Relaxed structures from a DFT study of Mg on Cd's site at the Cd core of the 30° Shockley partial in CdTe (F-43m)

They can include metastable forms and reference structures, such as a clean host or a free molecule. Learned potentials proposed many of the starting structures, and made any amorphous part.

The defect in the perfect supercell (Cd287MgTe288), relaxed in r2SCAN:
576
Lattice="24.0947 -22.7167 0 24.0947 22.7167 0 0 0 18.5481" pbc="T T T"
Te 24.094 -19.878 0.001
Cd 26.771 -18.931 0
Te 18.74 -16.092 0.001
Te 26.772 -16.091 0
Cd 21.417 -15.145 0.001
Cd 29.449 -15.144 0
Te 13.386 -12.305 0.001
Te 21.418 -12.305 0.001
Te 29.45 -12.304 0
Cd 16.063 -11.359 0.001
Cd 24.095 -11.358 0
Cd 32.127 -11.358 -0.001
Te 16.063 -8.519 0.001
Te 24.096 -8.518 0
Cd 10.708 -7.572 0.001
Cd 18.741 -7.572 0
Cd 26.773 -7.572 -0.001
Te 10.708 -4.732 0.001
Te 18.74 -4.732 0
Te 26.772 -4.732 -0.001
Te 42.833 -4.735 -0.001
Cd 5.353 -3.786 0.001
Cd 13.386 -3.786 0
Cd 21.418 -3.786 0
Cd 29.449 -3.786 -0.001
Te 5.354 -0.947 0.001
Te 13.386 -0.946 0
Te 21.417 -0.946 0
Te 29.449 -0.946 -0.001
Te 45.511 -0.948 0.001
Cd -0.002 -0.001 0.001
Cd 8.031 0 0
Cd 16.063 0 0
Cd 24.095 0 -0.001
Cd 32.126 0 -0.001
Cd 40.158 -0.003 0.001
Te 8.031 2.84 0
Te 16.063 2.84 0
Te 24.094 2.84 -0.001
Te 32.126 2.839 0
Te 40.158 2.837 0.001
Cd 10.708 3.787 -0.001
Cd 18.74 3.787 -0.001
Cd 26.772 3.786 -0.001
Cd 34.804 3.785 0.001
Cd 42.834 3.785 0.001
Te 10.709 6.627 0
Te 18.739 6.627 -0.001
Te 26.772 6.626 0
Te 34.804 6.625 0.001
Cd 13.386 7.574 -0.001
Cd 21.417 7.572 -0.001
Cd 29.449 7.572 0
Cd 37.481 7.572 0.001
Te 21.417 10.412 -0.001
Te 29.449 10.412 0.001
Cd 24.094 11.358 0
Cd 32.126 11.358 0.001
Te 24.093 14.198 0
Te 32.126 14.198 0.002
Cd 26.77 15.144 0.001
Te 26.771 17.984 0.001
Cd 21.415 18.929 0.001
Cd 22.756 -18.931 2.319
Te 22.756 -16.091 2.319
Te 30.787 -16.091 2.318
Cd 17.402 -15.145 2.32
Cd 25.433 -15.144 2.319
Te 17.402 -12.306 2.32
Te 25.434 -12.305 2.318
Te 33.465 -12.305 2.318
Cd 12.047 -11.358 2.32
Cd 20.079 -11.358 2.319
Cd 28.111 -11.358 2.318
Te 12.047 -8.519 2.32
Te 20.079 -8.519 2.319
Te 28.114 -8.518 2.317
Te 36.143 -8.519 2.316
Cd 14.725 -7.572 2.32
Cd 22.757 -7.572 2.319
Cd 30.792 -7.572 2.316
Cd 38.822 -7.575 2.309
Te 6.692 -4.733 2.319
Te 14.724 -4.732 2.319
Te 22.756 -4.732 2.318
Te 30.789 -4.733 2.317
Te 38.819 -4.734 2.317
Cd 9.37 -3.786 2.32
Cd 17.402 -3.786 2.319
Cd 25.433 -3.786 2.318
Cd 33.467 -3.787 2.316
Cd 41.496 -3.787 2.318
Te 1.338 -0.947 2.319
Te 9.37 -0.946 2.319
Te 17.401 -0.946 2.318
Te 25.433 -0.946 2.317
Te 33.466 -0.948 2.317
Te 41.496 -0.947 2.319
Cd 4.015 0 2.319
Cd 12.047 0.001 2.319
Cd 20.078 0.001 2.318
Cd 28.11 0 2.318
Cd 36.144 -0.004 2.316
Cd 44.173 -0.001 2.32
Te 4.015 2.839 2.319
Te 12.047 2.84 2.318
Te 20.078 2.84 2.318
Te 28.11 2.84 2.318
Te 36.143 2.836 2.318
Te 44.173 2.839 2.32
Cd 6.692 3.786 2.319
Cd 14.724 3.787 2.318
Cd 22.756 3.786 2.318
Cd 30.788 3.786 2.319
Cd 38.819 3.785 2.319
Te 14.724 6.627 2.317
Te 22.756 6.626 2.318
Te 30.788 6.626 2.319
Te 38.819 6.624 2.32
Cd 9.37 7.572 2.318
Cd 17.4 7.576 2.316
Cd 25.433 7.572 2.318
Cd 33.465 7.572 2.32
Te 17.398 10.417 2.314
Te 25.433 10.412 2.318
Te 33.465 10.411 2.32
Cd 12.047 11.358 2.317
Cd 20.077 11.359 2.317
Cd 28.11 11.358 2.319
Te 20.073 14.199 2.315
Te 28.109 14.198 2.32
Cd 22.752 15.144 2.317
Cd 30.787 15.144 2.32
Te 22.754 17.984 2.319
Cd 25.432 18.93 2.32
Te 24.095 -19.877 4.638
Cd 26.772 -18.93 4.637
Te 18.741 -16.091 4.638
Te 26.772 -16.091 4.638
Cd 21.418 -15.145 4.638
Cd 29.449 -15.144 4.637
Te 13.386 -12.305 4.638
Te 21.418 -12.305 4.638
Te 29.449 -12.305 4.637
Cd 16.064 -11.359 4.638
Cd 24.095 -11.358 4.637
Cd 32.126 -11.358 4.637
Te 16.063 -8.519 4.638
Te 24.096 -8.518 4.637
Te 32.128 -8.519 4.636
Cd 10.708 -7.572 4.638
Cd 18.741 -7.572 4.638
Cd 26.774 -7.572 4.635
Cd 34.805 -7.572 4.635
Te 10.708 -4.732 4.638
Te 18.741 -4.732 4.637
Te 26.773 -4.733 4.636
Te 34.804 -4.733 4.636
Te 42.834 -4.733 4.637
Cd 5.353 -3.786 4.638
Cd 13.386 -3.786 4.637
Cd 21.418 -3.785 4.637
Cd 29.45 -3.786 4.635
Cd 37.482 -3.787 4.635
Te 5.354 -0.947 4.638
Te 13.386 -0.946 4.637
Te 21.417 -0.946 4.637
Te 29.45 -0.947 4.636
Te 37.481 -0.948 4.637
Te 45.512 -0.947 4.638
Cd 0 0 4.638
Cd 8.031 0 4.637
Cd 16.063 0.001 4.636
Cd 24.095 0 4.636
Cd 32.127 -0.001 4.636
Cd 40.158 0 4.638
Te 8.031 2.84 4.637
Te 16.063 2.841 4.637
Te 24.094 2.84 4.636
Te 32.127 2.839 4.637
Te 40.158 2.839 4.638
Cd 10.708 3.786 4.637
Cd 18.739 3.789 4.636
Cd 26.772 3.786 4.636
Cd 34.804 3.784 4.636
Cd 42.835 3.786 4.638
Te 10.708 6.626 4.637
Te 18.739 6.629 4.635
Te 26.772 6.626 4.637
Te 34.804 6.624 4.638
Cd 13.386 7.573 4.636
Cd 21.417 7.573 4.636
Cd 29.449 7.572 4.637
Cd 37.481 7.572 4.638
Te 13.385 10.412 4.636
Te 21.416 10.413 4.636
Te 29.449 10.412 4.638
Cd 16.062 11.36 4.636
Cd 24.094 11.359 4.636
Cd 32.126 11.358 4.638
Te 16.061 14.199 4.632
Te 24.091 14.198 4.636
Te 32.126 14.198 4.639
Cd 18.739 15.145 4.636
Cd 26.769 15.144 4.638
Te 26.771 17.984 4.638
Cd 21.417 18.93 4.638
Cd 22.756 -18.931 6.956
Te 22.756 -16.091 6.956
Te 30.788 -16.091 6.955
Cd 17.402 -15.145 6.957
Cd 25.433 -15.144 6.956
Te 17.402 -12.305 6.957
Te 25.434 -12.305 6.956
Te 33.465 -12.305 6.955
Cd 12.048 -11.358 6.957
Cd 20.08 -11.358 6.956
Cd 28.111 -11.358 6.956
Te 12.047 -8.519 6.957
Te 20.08 -8.518 6.956
Te 28.112 -8.518 6.955
Te 36.142 -8.519 6.954
Cd 14.725 -7.572 6.956
Cd 22.758 -7.572 6.956
Cd 30.789 -7.572 6.955
Cd 38.82 -7.572 6.955
Te 6.692 -4.732 6.956
Te 14.725 -4.732 6.956
Te 22.757 -4.732 6.955
Te 30.788 -4.733 6.954
Te 38.819 -4.733 6.955
Cd 9.37 -3.786 6.956
Cd 17.402 -3.785 6.956
Cd 25.434 -3.786 6.955
Cd 33.466 -3.786 6.954
Cd 41.496 -3.786 6.956
Te 1.338 -0.946 6.956
Te 9.37 -0.946 6.956
Te 17.401 -0.946 6.955
Te 25.434 -0.946 6.954
Te 33.465 -0.947 6.954
Te 41.497 -0.947 6.956
Cd 4.016 0 6.956
Cd 12.047 0 6.956
Cd 20.078 0.002 6.955
Cd 28.111 0 6.955
Cd 36.143 -0.001 6.955
Cd 44.174 0 6.957
Te 4.016 2.84 6.956
Te 12.047 2.84 6.955
Te 20.078 2.842 6.955
Te 28.111 2.84 6.955
Te 36.143 2.839 6.956
Te 44.174 2.839 6.956
Cd 6.693 3.786 6.956
Cd 14.724 3.787 6.955
Cd 22.756 3.787 6.955
Cd 30.788 3.786 6.955
Cd 38.82 3.786 6.957
Te 14.724 6.627 6.955
Te 22.755 6.627 6.955
Te 30.788 6.626 6.956
Te 38.82 6.626 6.957
Cd 9.37 7.573 6.955
Cd 17.401 7.574 6.955
Cd 25.433 7.573 6.955
Cd 33.466 7.571 6.957
Te 17.401 10.414 6.954
Te 25.432 10.413 6.955
Te 33.465 10.411 6.957
Cd 12.047 11.359 6.955
Cd 20.078 11.359 6.955
Cd 28.11 11.359 6.956
Te 20.077 14.198 6.955
Te 28.108 14.198 6.956
Cd 22.755 15.144 6.956
Cd 30.786 15.145 6.957
Te 22.756 17.984 6.956
Cd 25.433 18.931 6.957
Te 24.095 -19.877 9.275
Cd 26.772 -18.93 9.274
Te 18.741 -16.091 9.275
Te 26.772 -16.091 9.275
Cd 21.418 -15.144 9.275
Cd 29.449 -15.144 9.274
Te 13.386 -12.305 9.275
Te 21.418 -12.305 9.275
Te 29.45 -12.305 9.274
Cd 16.063 -11.358 9.275
Cd 24.096 -11.358 9.274
Cd 32.127 -11.358 9.274
Te 16.064 -8.518 9.275
Te 24.096 -8.518 9.274
Te 32.128 -8.518 9.274
Cd 10.708 -7.572 9.275
Cd 18.741 -7.572 9.274
Cd 26.774 -7.572 9.274
Cd 34.805 -7.572 9.274
Te 10.709 -4.732 9.275
Te 18.741 -4.732 9.274
Te 26.773 -4.733 9.274
Te 34.804 -4.733 9.273
Te 42.835 -4.732 9.274
Cd 5.354 -3.786 9.275
Cd 13.386 -3.785 9.274
Cd 21.418 -3.785 9.273
Cd 29.45 -3.786 9.273
Cd 37.481 -3.787 9.275
Te 5.354 -0.946 9.275
Te 13.386 -0.946 9.274
Te 21.418 -0.946 9.273
Te 29.45 -0.947 9.273
Te 37.481 -0.947 9.274
Te 45.512 -0.947 9.275
Cd 0 0 9.275
Cd 8.031 0 9.274
Cd 16.063 0.001 9.274
Cd 24.095 0 9.273
Cd 32.127 0 9.273
Cd 40.158 0 9.275
Te 8.031 2.84 9.274
Te 16.063 2.841 9.274
Te 24.095 2.84 9.273
Te 32.127 2.839 9.274
Te 40.158 2.839 9.275
Cd 10.708 3.787 9.274
Cd 18.74 3.789 9.274
Cd 26.772 3.786 9.273
Cd 34.805 3.784 9.275
Cd 42.835 3.786 9.275
Te 10.709 6.626 9.274
Te 18.739 6.629 9.274
Te 26.772 6.626 9.274
Te 34.804 6.624 9.275
Cd 13.386 7.573 9.273
Cd 21.417 7.573 9.273
Cd 29.449 7.572 9.274
Cd 37.481 7.572 9.275
Te 13.386 10.412 9.273
Te 21.416 10.413 9.274
Te 29.449 10.412 9.275
Cd 16.063 11.36 9.274
Cd 24.094 11.359 9.274
Cd 32.126 11.358 9.275
Te 16.062 14.199 9.276
Te 24.092 14.199 9.276
Te 32.126 14.198 9.275
Cd 18.739 15.145 9.274
Cd 26.769 15.144 9.275
Te 26.771 17.984 9.276
Cd 21.417 18.931 9.275
Cd 22.756 -18.93 11.594
Te 22.757 -16.091 11.593
Te 30.788 -16.091 11.592
Cd 17.402 -15.145 11.594
Cd 25.434 -15.144 11.593
Te 17.402 -12.305 11.594
Te 25.434 -12.304 11.593
Te 33.466 -12.304 11.592
Cd 12.047 -11.358 11.594
Cd 20.079 -11.358 11.593
Cd 28.112 -11.358 11.593
Te 12.047 -8.518 11.594
Te 20.079 -8.518 11.593
Te 28.114 -8.518 11.593
Te 36.143 -8.518 11.593
Cd 14.725 -7.572 11.593
Cd 22.757 -7.572 11.593
Cd 30.792 -7.572 11.594
Cd 38.823 -7.574 11.599
Te 6.693 -4.733 11.594
Te 14.725 -4.732 11.593
Te 22.756 -4.732 11.592
Te 30.789 -4.732 11.592
Te 38.819 -4.733 11.594
Cd 9.37 -3.786 11.594
Cd 17.402 -3.785 11.593
Cd 25.434 -3.786 11.592
Cd 33.466 -3.786 11.592
Cd 41.496 -3.786 11.593
Te 1.338 -0.947 11.594
Te 9.37 -0.946 11.593
Te 17.402 -0.946 11.592
Te 25.434 -0.946 11.591
Te 33.466 -0.947 11.592
Te 41.496 -0.947 11.593
Cd 4.015 0 11.594
Cd 12.047 0.001 11.593
Cd 20.079 0.001 11.592
Cd 28.111 0 11.591
Cd 36.144 -0.003 11.595
Cd 44.173 0 11.594
Te 4.016 2.84 11.593
Te 12.047 2.841 11.592
Te 20.079 2.841 11.592
Te 28.111 2.84 11.591
Te 36.143 2.837 11.594
Te 44.174 2.84 11.594
Cd 6.693 3.786 11.593
Cd 14.724 3.787 11.592
Cd 22.756 3.787 11.591
Cd 30.788 3.786 11.592
Cd 38.82 3.785 11.594
Te 14.724 6.627 11.592
Te 22.756 6.626 11.592
Te 30.788 6.626 11.593
Te 38.82 6.625 11.594
Cd 9.37 7.573 11.592
Cd 17.4 7.576 11.593
Cd 25.433 7.573 11.592
Cd 33.465 7.572 11.594
Te 17.399 10.417 11.595
Te 25.433 10.412 11.592
Te 33.465 10.412 11.594
Cd 12.048 11.359 11.592
Cd 20.078 11.359 11.593
Cd 28.11 11.359 11.594
Te 20.073 14.199 11.596
Te 28.109 14.198 11.594
Cd 22.752 15.145 11.595
Cd 30.787 15.144 11.594
Te 22.755 17.984 11.594
Cd 25.432 18.931 11.594
Te 24.094 -19.877 13.912
Cd 26.772 -18.93 13.912
Te 18.741 -16.092 13.912
Te 26.772 -16.091 13.912
Cd 21.418 -15.145 13.912
Cd 29.45 -15.144 13.911
Te 13.386 -12.305 13.912
Te 21.418 -12.305 13.912
Te 29.451 -12.304 13.911
Cd 16.063 -11.358 13.912
Cd 24.095 -11.358 13.911
Cd 32.128 -11.357 13.911
Te 16.063 -8.518 13.912
Te 24.096 -8.518 13.911
Te 32.133 -8.518 13.912
Cd 10.709 -7.572 13.912
Cd 18.741 -7.572 13.911
Cd 26.773 -7.572 13.911
Cd 34.811 -7.574 13.917
Te 10.708 -4.732 13.912
Te 18.74 -4.732 13.911
Te 26.772 -4.732 13.91
Te 34.805 -4.733 13.911
Te 42.833 -4.734 13.912
Cd 5.354 -3.786 13.912
Cd 13.386 -3.786 13.911
Cd 21.418 -3.785 13.911
Cd 29.449 -3.786 13.91
Cd 37.486 -3.792 13.919
Te 37.482 -0.953 13.913
Te 5.354 -0.946 13.912
Te 13.386 -0.946 13.911
Te 21.417 -0.946 13.91
Te 29.449 -0.946 13.91
Te 45.511 -0.947 13.912
Cd -0.001 0 13.912
Cd 8.031 0.001 13.911
Cd 16.063 0.001 13.911
Cd 24.095 0 13.91
Cd 32.127 0 13.91
Cd 40.158 -0.002 13.912
Te 8.031 2.84 13.911
Te 16.063 2.84 13.911
Te 24.095 2.84 13.91
Te 32.127 2.84 13.911
Te 40.158 2.838 13.913
Cd 10.709 3.787 13.911
Cd 18.74 3.787 13.91
Cd 26.772 3.786 13.91
Cd 34.804 3.785 13.912
Cd 42.835 3.785 13.912
Te 10.709 6.627 13.911
Te 18.74 6.627 13.91
Te 26.772 6.626 13.911
Te 34.804 6.625 13.912
Cd 13.386 7.574 13.911
Cd 21.417 7.573 13.91
Cd 29.449 7.572 13.911
Cd 37.481 7.572 13.912
Te 13.386 10.414 13.911
Te 21.417 10.412 13.911
Te 29.449 10.412 13.912
Cd 16.062 11.369 13.912
Cd 24.094 11.359 13.911
Cd 32.126 11.358 13.912
Te 16.045 14.211 13.939
Te 24.093 14.198 13.912
Te 32.126 14.198 13.912
Cd 18.73 15.142 13.913
Cd 26.77 15.144 13.912
Te 26.771 17.984 13.912
Cd 21.416 18.93 13.912
Cd 22.754 -18.932 16.23
Te 22.756 -16.092 16.23
Te 30.79 -16.089 16.23
Cd 17.402 -15.145 16.231
Cd 25.433 -15.145 16.23
Te 17.402 -12.305 16.23
Te 25.434 -12.305 16.23
Te 33.47 -12.3 16.229
Cd 12.047 -11.358 16.231
Cd 20.079 -11.358 16.23
Cd 28.111 -11.358 16.229
Cd 36.144 -11.348 16.228
Te 12.047 -8.519 16.231
Te 20.08 -8.518 16.23
Te 28.113 -8.519 16.229
Te 36.178 -8.506 16.228
Cd 14.725 -7.572 16.231
Cd 22.757 -7.572 16.23
Cd 30.79 -7.572 16.229
Mg 38.82 -7.573 16.228
Te 38.819 -4.771 16.229
Te 6.692 -4.733 16.231
Te 14.724 -4.732 16.23
Te 22.756 -4.732 16.229
Te 30.788 -4.732 16.229
Cd 9.37 -3.786 16.231
Cd 17.402 -3.786 16.23
Cd 25.434 -3.786 16.229
Cd 33.465 -3.786 16.228
Cd 41.488 -3.793 16.229
Te 41.494 -0.953 16.23
Te 1.338 -0.947 16.231
Te 9.37 -0.946 16.23
Te 17.401 -0.946 16.229
Te 25.433 -0.946 16.229
Te 33.465 -0.947 16.229
Cd 4.015 0 16.23
Cd 12.047 0 16.23
Cd 20.079 0.001 16.229
Cd 28.111 0 16.229
Cd 36.143 -0.002 16.23
Cd 44.17 -0.004 16.231
Te 4.016 2.84 16.23
Te 12.047 2.84 16.229
Te 20.078 2.84 16.229
Te 28.111 2.84 16.229
Te 36.143 2.838 16.23
Te 44.172 2.836 16.231
Cd 6.693 3.788 16.23
Cd 14.724 3.787 16.229
Cd 22.756 3.786 16.229
Cd 30.788 3.786 16.23
Cd 38.82 3.785 16.231
Te 14.724 6.626 16.229
Te 22.756 6.626 16.229
Te 30.788 6.626 16.23
Te 38.819 6.625 16.231
Cd 9.372 7.576 16.229
Cd 17.401 7.574 16.229
Cd 25.433 7.572 16.229
Cd 33.465 7.572 16.231
Te 17.4 10.414 16.229
Te 25.433 10.412 16.23
Te 33.465 10.411 16.231
Cd 20.078 11.359 16.229
Cd 28.11 11.358 16.231
Te 20.076 14.198 16.23
Te 28.109 14.198 16.23
Cd 22.754 15.144 16.23
Cd 30.787 15.144 16.231
Te 22.755 17.984 16.23
Cd 25.432 18.931 16.231
Te 32.133 -8.518 18.545
Cd 34.811 -7.575 18.54
Te 34.805 -4.734 18.545
Cd 37.485 -3.793 18.54
Te 37.482 -0.953 18.546
Te 13.386 10.414 18.546
Cd 16.061 11.368 18.546
Te 16.044 14.21 18.517
Cd 18.729 15.141 18.546
